Relaxed crystal structures

ScGa6AlO12 (R3), relaxed in r2SCAN:
{"group": "R3", "cell": {"a": 5.005, "c": 27.068}, "sites": [["Al", "3a", 0, 0, 0.1759], ["Sc", "3a", 0, 0, 0.6783], ["Ga", "3a", 0, 0, 0.074], ["Ga", "3a", 0, 0, 0.57], ["Ga", "3a", 0, 0, 0.3207], ["Ga", "3a", 0, 0, 0.8233], ["Ga", "3a", 0, 0, 0.4284], ["Ga", "3a", 0, 0, 0.9257], ["O", "9b", 0.7, -0.0013, 0.1271], ["O", "9b", 0.691, -0.0002, 0.6231], ["O", "9b", 0.3038, 0.0167, 0.3765], ["O", "9b", 0.305, -0.0113, 0.8739]]}

ScGa7Al2O15 (R-3), relaxed in r2SCAN:
{"group": "R-3", "cell": {"a": 4.977, "c": 67.441}, "sites": [["Sc", "6c", 0, 0, 0.3281], ["Al", "6c", 0, 0, 0.229], ["Al", "6c", 0, 0, 0.431], ["Ga", "6c", 0, 0, 0.0315], ["Ga", "6c", 0, 0, 0.0735], ["Ga", "6c", 0, 0, 0.1286], ["Ga", "6c", 0, 0, 0.171], ["Ga", "6c", 0, 0, 0.2695], ["Ga", "6c", 0, 0, 0.3723], ["Ga", "6c", 0, 0, 0.4715], ["O", "18f", 0.6951, -0.001, 0.052], ["O", "18f", 0.3025, -0.0001, 0.15], ["O", "18f", 0.6904, -0.0099, 0.248], ["O", "18f", 0.3097, 0.0152, 0.3516], ["O", "18f", 0.6902, -0.0102, 0.45]]}
